Relaxed point defects in MgHg3Se4 (P-43m)

Each is one defect in a periodic cell, named by the atoms that it adds and removes. Nearby atoms may have rearranged, and its site needn't be the most stable one. Unless it was free, the lattice is the bulk crystal's, which may come from another functional.

Hg in place of one Se atom (Hg19Mg6Se23, charge -4), relaxed in r2SCAN+rVV10:
48
Lattice="-6.0891 -6.0891 6.0891 -6.0891 6.0891 6.0891 -6.0891 0 -12.1782" pbc="T T T"
Hg -8.891 0.066 -9.03
Se -7.281 1.656 -7.717
Se -10.577 4.5 -7.619
Se -10.597 -1.273 -7.521
Hg -10.456 -4.059 -6.51
Mg -12.189 0.098 -6.072
Mg -6.121 0.054 -6.064
Hg -8.843 2.959 -6.059
Se -13.518 -1.49 -4.558
Se -7.608 -1.384 -4.607
Se -10.635 1.545 -4.607
Hg -8.608 -4.323 -4.245
Hg -11.382 -3.383 -3.634
Hg -2.999 0.08 -3.111
Hg -9.196 -0.085 -2.966
Hg -14.959 0.001 -2.954
Hg -6.138 -2.744 -2.865
Hg -12.02 3.017 -2.878
Se -10.838 -1.354 -1.358
Se -4.511 -1.345 -1.357
Se -7.562 1.498 -1.428
Se -13.656 1.659 -1.373
Se -10.592 4.698 -1.321
Hg -9.184 -2.983 -0.16
Mg -6.082 0.077 0.073
Hg -9.229 2.944 0.052
Mg -12.28 0.102 0.155
Se -10.69 -4.543 1.483
Se -7.621 -1.409 1.487
Se -4.525 1.474 1.52
Se -7.569 4.559 1.511
Se -13.778 -1.359 1.657
Se -10.784 1.563 1.683
Hg -16.781 -0.288 2.104
Hg -12.267 -2.995 2.969
Hg -6.043 -2.787 3.133
Hg -9.177 0.005 3.119
Hg -6.032 3.013 3.069
Se -7.62 -4.533 4.59
Se -10.755 -1.467 4.682
Se -13.604 1.533 4.689
Se -7.643 1.559 4.653
Mg -6.103 5.985 5.928
Hg -9.1 -2.921 6.191
Mg -12.204 0.058 6.181
Hg -9.286 2.967 6.296
Se -7.591 4.536 7.53
Se -10.779 1.432 7.798

Hg in place of one Se atom (Hg19Mg6Se23, charge -1, atomic moments summing to 0.7 μB), relaxed in r2SCAN+rVV10:
48
Lattice="-6.0891 -6.0891 6.0891 -6.0891 6.0891 6.0891 -6.0891 0 -12.1782" pbc="T T T"
Se -7.556 -1.436 -10.639
Se -7.671 1.463 -7.519
Se -10.537 -1.6 -7.352
Mg -6.171 -0.085 -6.118
Hg -9.095 3.122 -5.98
Hg -8.952 -3.853 -5.469
Hg -11.873 -3.78 -5.361
Se -7.563 -1.602 -4.615
Se -10.738 1.501 -4.631
Se -13.54 -1.544 -4.53
Hg -3.212 0.014 -3.341
Hg -9.156 -0.067 -3.187
Hg -15.107 0.038 -3.103
Hg -12.051 3.129 -2.968
Hg -6.054 -3.027 -2.929
Hg -11.394 -3.906 -2.482
Se -7.582 1.425 -1.559
Se -10.633 -1.489 -1.47
Se -16.741 -1.438 -1.497
Se -4.525 -1.427 -1.477
Se -13.571 1.486 -1.5
Se -10.567 4.739 -1.524
Hg -9.151 2.997 -0.104
Hg -8.922 -2.928 0.004
Mg -12.172 -0.067 -0.009
Mg -6.066 0.03 -0.026
Se -10.791 -4.492 1.297
Se -7.575 4.549 1.448
Se -10.727 1.51 1.454
Se -4.578 1.505 1.463
Se -7.455 -1.416 1.579
Se -13.735 -1.342 1.598
Hg -15.425 0.5 2.799
Hg -12.213 -3.03 3.017
Hg -9.164 0.056 3.01
Hg -3.179 -0.047 3.118
Hg -6.051 3.055 3.053
Hg -5.955 -2.989 3.196
Se -7.775 -4.607 4.379
Se -10.693 -1.472 4.585
Se -7.561 1.497 4.603
Se -13.569 1.457 4.693
Mg -6.386 5.935 5.777
Hg -9.084 -2.947 6.118
Mg -12.126 -0.025 6.148
Mg -6.103 -0.045 6.056
Hg -9.091 3.062 6.133
Se -10.674 1.508 7.606

Hg in place of one Se atom (Hg19Mg6Se23, charge -3, atomic moments summing to 0.6 μB), relaxed in r2SCAN+rVV10:
48
Lattice="-6.0891 -6.0891 6.0891 -6.0891 6.0891 6.0891 -6.0891 0 -12.1782" pbc="T T T"
Hg -8.966 -0.023 -9.07
Se -10.598 4.506 -7.658
Se -7.448 1.589 -7.586
Se -10.486 -1.438 -7.434
Hg -10.332 -4.291 -6.478
Mg -12.095 0.02 -6.093
Mg -6.032 0.024 -6.098
Hg -8.934 3.099 -5.984
Se -13.504 -1.559 -4.615
Se -7.466 -1.45 -4.624
Se -10.633 1.527 -4.588
Hg -9.035 -3.872 -3.929
Hg -11.128 -5.952 -3.845
Hg -3.104 0.094 -3.165
Hg -11.697 -3.093 -3.131
Hg -9.011 -0.01 -3.074
Hg -14.932 -0.02 -3.005
Hg -6.047 -2.9 -2.867
Hg -11.995 3.058 -2.862
Se -7.477 1.56 -1.481
Se -4.477 -1.405 -1.386
Se -13.637 1.624 -1.405
Se -10.503 4.74 -1.44
Se -10.604 -1.268 -1.298
Hg -9.059 -3.078 -0.082
Mg -6.05 0.052 0.007
Hg -9.194 2.966 -0.005
Mg -12.277 0.067 0.103
Se -10.766 -4.45 1.483
Se -7.521 -1.452 1.484
Se -4.538 1.441 1.522
Se -7.594 4.567 1.511
Se -13.915 -1.157 1.647
Se -10.738 1.517 1.599
Hg -12.328 -2.761 2.938
Hg -9.129 -0.018 3.043
Hg -6.07 3.003 3.045
Hg -5.955 -2.816 3.157
Se -7.597 -4.573 4.513
Se -13.6 1.428 4.626
Se -7.575 1.462 4.635
Se -10.679 -1.472 4.665
Mg -6.206 5.902 5.867
Hg -9.091 -3.06 6.129
Mg -12.178 -0.004 6.165
Hg -9.249 2.862 6.227
Se -7.614 4.453 7.518
Se -10.754 1.382 7.771

One interstitial Mg atom (Hg36Mg13Se48, charge +2), relaxed in r2SCAN+rVV10:
97
Lattice="6.0891 12.1782 6.0891 6.0891 6.0891 -12.1782 -6.0891 12.1782 -6.0891" pbc="T T T"
Hg 3.052 18.281 -15.045
Se 4.585 13.639 -13.645
Se 1.475 16.733 -13.644
Se 4.61 25.861 -13.593
Mg 0.013 18.223 -12.162
Mg 6.058 18.229 -12.173
Hg 3.037 15.191 -12.124
Hg 3.049 21.275 -12.102
Se 4.617 10.66 -10.755
Se 1.473 13.6 -10.67
Se -1.523 16.787 -10.69
Se 4.574 16.781 -10.679
Se 1.463 19.723 -10.679
Se 4.601 22.883 -10.691
Se 7.513 25.837 -10.659
Hg 0.174 15.388 -9.277
Hg 6.105 15.239 -9.163
Hg 0.043 9.205 -9.098
Hg 3.142 12.181 -9.145
Hg 9.134 12.269 -9.126
Hg 3.028 18.278 -9.092
Hg 9.064 18.333 -9.118
Hg 0.019 21.307 -9.094
Hg 6.086 21.317 -9.149
Hg 3.056 24.389 -9.139
Hg 9.112 24.351 -9.138
Hg 6.019 27.452 -9.145
Hg 5.938 9.289 -8.972
Se 4.628 7.493 -7.601
Se 1.578 10.688 -7.578
Se 7.645 10.679 -7.575
Se 4.679 13.64 -7.575
Se 7.556 16.797 -7.58
Se 4.628 19.74 -7.575
Se 10.671 19.762 -7.578
Se 1.503 22.892 -7.575
Se 7.549 22.882 -7.575
Se 4.622 25.835 -7.564
Se -1.463 13.618 -7.525
Se 1.506 16.757 -7.512
Hg 3.067 21.32 -6.151
Hg 3.14 9.114 -6.108
Mg 6.137 12.131 -6.095
Mg -3.037 12.168 -6.087
Mg 0.145 12.151 -6.082
Hg 3.131 15.177 -6.087
Hg 9.057 15.243 -6.066
Hg -3.025 15.401 -6.084
Mg 6.074 18.248 -6.084
Mg 0.008 18.266 -6.069
Mg 12.054 18.255 -6.086
Hg 9.072 21.29 -6.12
Mg 6.065 24.333 -6.082
Hg 3.051 27.393 -6.137
Se 1.481 7.589 -4.659
Se -1.48 10.712 -4.635
Se 4.646 10.676 -4.602
Se -4.602 13.625 -4.645
Se 1.521 13.675 -4.6
Se 7.55 13.652 -4.596
Se -1.457 16.814 -4.55
Se 4.613 16.778 -4.593
Se 10.626 16.793 -4.593
Se 1.521 19.756 -4.622
Se 7.516 19.773 -4.617
Se 4.606 22.849 -4.601
Hg -0.162 21.154 -3.192
Hg 3.02 24.389 -3.205
Hg 3.127 12.225 -3.083
Hg 9.033 18.287 -3.069
Hg 3.059 6.184 -3.043
Hg 0.048 15.221 -3.049
Hg 6.08 15.219 -3.025
Hg 3.047 18.256 -3.044
Hg 0.159 8.989 -2.888
Se 1.484 4.633 -1.526
Se 1.498 10.756 -1.518
Se -1.442 13.691 -1.459
Se 1.499 16.789 -1.481
Se 7.554 16.787 -1.468
Se 4.654 19.737 -1.517
Se 4.615 7.589 -1.439
Se 4.63 13.649 -1.449
Se 1.485 22.896 -1.446
Mg 0.029 6.091 -0.004
Hg 3.055 9.224 -0.004
Mg 6.117 12.16 0.014
Hg 3.044 15.21 -0.006
Mg 0.014 18.239 0.001
Mg 6.063 18.246 0.015
Hg 3.044 21.104 0.001
Se 1.449 13.661 1.448
Se 1.5 7.599 1.45
Se 4.601 10.757 1.525
Se 7.532 13.717 1.468
Se 4.577 16.787 1.488
Hg 6.043 15.245 3.065

One Mg vacancy (Hg36Mg11Se48, charge -2), relaxed in r2SCAN+rVV10:
95
Lattice="6.0891 12.1782 6.0891 6.0891 6.0891 -12.1782 -6.0891 12.1782 -6.0891" pbc="T T T"
Se 1.471 16.789 -13.71
Hg 3.012 15.24 -12.232
Mg -0.001 18.244 -12.208
Hg 3.047 21.306 -12.207
Se 4.619 10.66 -10.704
Se 1.481 13.656 -10.702
Se -1.481 16.779 -10.702
Se 4.607 16.761 -10.7
Se 1.48 19.733 -10.712
Se 4.615 22.853 -10.699
Hg 6.217 9.019 -9.254
Hg 3.064 12.144 -9.167
Hg 5.95 27.482 -9.231
Hg -0.047 15.175 -9.116
Hg 6.143 15.252 -9.11
Hg 3.047 18.256 -9.136
Hg -0.003 21.292 -9.135
Hg 6.125 21.31 -9.128
Hg 3.054 24.357 -9.129
Se 4.629 7.546 -7.611
Se 1.48 10.691 -7.575
Se 7.56 10.668 -7.609
Se -1.517 13.638 -7.555
Se 4.621 13.644 -7.583
Se 1.474 16.771 -7.576
Se 7.625 16.785 -7.56
Se 4.626 19.727 -7.567
Se 1.488 22.858 -7.57
Se 4.637 25.83 -7.572
Se 7.61 22.846 -7.547
Hg 9.262 21.192 -6.209
Hg 3.067 9.084 -6.144
Mg -0.028 12.154 -6.094
Mg 6.103 12.153 -6.108
Hg 3.05 15.2 -6.1
Mg -0.017 18.241 -6.082
Mg 6.129 18.247 -6.087
Hg 3.063 21.293 -6.075
Mg 6.102 24.328 -6.087
Hg 3.024 27.354 -6.061
Hg -3.167 15.107 -5.97
Hg 9.248 15.306 -5.953
Se -4.801 13.458 -4.803
Se 10.875 16.951 -4.778
Se 1.48 7.567 -4.615
Se -1.53 10.695 -4.628
Se 4.607 10.682 -4.622
Se 1.471 13.644 -4.617
Se 7.587 13.649 -4.636
Se -1.517 16.756 -4.626
Se 4.617 16.769 -4.611
Se 1.463 19.736 -4.604
Se 7.612 19.726 -4.62
Se 4.602 22.875 -4.587
Hg -3.148 12.306 -3.158
Hg -0.05 9.153 -3.085
Hg -0.023 15.219 -3.05
Hg 9.232 18.119 -3.138
Hg 6.127 21.267 -3.075
Hg 3.013 6.054 -3.031
Hg 3.045 12.166 -3.05
Hg 6.113 15.202 -3.038
Hg -3.009 18.297 -3.015
Hg 3.058 18.264 -3.044
Hg 0.151 21.394 -2.949
Hg 2.953 24.213 -2.945
Se 1.476 4.57 -1.479
Se -1.473 7.553 -1.479
Se 4.602 7.555 -1.478
Se 1.482 10.672 -1.489
Se -1.487 13.617 -1.495
Se 4.619 13.638 -1.474
Se 1.485 16.766 -1.483
Se 7.593 16.784 -1.49
Se 4.614 19.741 -1.463
Se -1.459 19.768 -1.47
Se 1.313 23.036 -1.31
Hg 2.947 21.381 -0.151
Mg 0.003 6.059 -0.002
Hg 3.073 9.159 0.043
Mg 0.006 12.156 0.001
Mg 6.097 12.156 0.029
Hg 3.056 15.219 0.024
Mg 6.092 18.24 0.009
Mg 0.005 18.272 0
Se 1.48 7.555 1.474
Se 4.625 10.693 1.524
Se 1.502 13.619 1.494
Se 7.565 13.635 1.512
Se 4.631 16.757 1.514
Se 1.47 19.77 1.467
Hg 3.015 18.29 3.013
Hg 3.167 12.305 3.155
Hg 5.975 15.101 3.156
Se 4.812 13.458 4.802

One Hg vacancy (Hg35Mg12Se48, charge -2), relaxed in r2SCAN+rVV10:
95
Lattice="6.0891 12.1782 6.0891 6.0891 6.0891 -12.1782 -6.0891 12.1782 -6.0891" pbc="T T T"
Se 1.221 19.902 -16.634
Hg 3.026 12.188 -15.208
Hg 0.004 15.28 -15.222
Se 1.504 16.812 -13.668
Se 4.582 25.785 -13.678
Se 4.617 13.635 -13.634
Se 4.544 19.733 -13.647
Hg 2.911 21.472 -12.333
Mg 0.014 12.154 -12.169
Hg 3.008 15.224 -12.187
Mg -0.054 18.285 -12.218
Mg 6.055 18.258 -12.194
Mg 6.08 24.332 -12.178
Mg 6.043 12.101 -12.12
Hg 3.187 9.284 -12.028
Se 1.496 13.623 -10.668
Se -1.481 16.776 -10.689
Se 4.599 16.773 -10.686
Se 1.487 19.753 -10.743
Se 4.585 22.833 -10.719
Se 7.554 25.831 -10.703
Se 4.874 10.512 -10.502
Hg 3.192 12.057 -9.287
Hg 3.026 18.311 -9.162
Hg 0.119 9.133 -9.126
Hg -3.025 12.193 -9.123
Hg 0.002 15.204 -9.115
Hg 6.081 15.177 -9.132
Hg 9.137 18.309 -9.106
Hg 6.089 21.31 -9.128
Hg 3.067 24.369 -9.143
Hg 3.175 6.238 -8.982
Hg 8.972 12.055 -8.994
Se 7.301 10.511 -7.766
Se 4.866 7.721 -7.716
Se 1.557 10.706 -7.561
Se 4.599 13.629 -7.561
Se 1.483 16.798 -7.569
Se 7.569 16.772 -7.58
Se 1.486 22.865 -7.586
Se 4.634 25.828 -7.565
Se -1.493 13.665 -7.524
Se 4.619 19.729 -7.549
Se 10.695 19.739 -7.527
Se 7.597 22.834 -7.542
Hg 3.175 8.979 -6.224
Hg -3.015 9.125 -6.082
Mg 0.016 12.137 -6.101
Mg 6.137 12.102 -6.147
Hg 3.047 15.202 -6.106
Hg 9.171 15.231 -6.088
Mg -0.036 18.236 -6.076
Mg 6.12 18.256 -6.065
Hg 3.049 21.32 -6.081
Mg -6.027 12.195 -6.043
Hg -3.185 15.07 -5.958
Se 1.483 7.592 -4.645
Se -1.499 10.714 -4.58
Se 4.582 10.695 -4.632
Se 7.572 13.634 -4.64
Se 1.443 13.677 -4.607
Se -1.566 16.795 -4.617
Se 4.599 16.787 -4.604
Se 10.679 16.807 -4.602
Se 1.462 19.74 -4.617
Se 7.635 19.733 -4.619
Se 4.626 22.854 -4.582
Hg -3.166 12.328 -3.203
Hg 3.016 6.104 -3.051
Hg 6.086 9.132 -3.106
Hg 3.047 12.199 -3.084
Hg -0.123 15.223 -3.053
Hg 6.116 15.222 -3.064
Hg 0 3.039 -2.98
Hg -0.004 9.127 -3.038
Hg 3.039 18.289 -3.027
Hg -0.032 21.301 -3.029
Se 1.505 4.606 -1.464
Se 4.62 7.573 -1.49
Se 1.485 10.709 -1.488
Se 4.624 13.656 -1.484
Se 1.461 16.767 -1.505
Se 7.6 16.8 -1.509
Se 4.642 19.745 -1.485
Se 1.487 22.859 -1.482
Hg 3.03 9.116 0.002
Mg 6.095 12.156 -0.003
Hg 3.044 15.233 -0.012
Hg 9.127 15.218 -0.001
Mg 6.097 18.235 0.005
Se 1.482 7.549 1.471
Se 4.594 10.7 1.484
Se 1.469 13.648 1.461
Se 7.558 13.651 1.484
Se 4.607 16.773 1.497
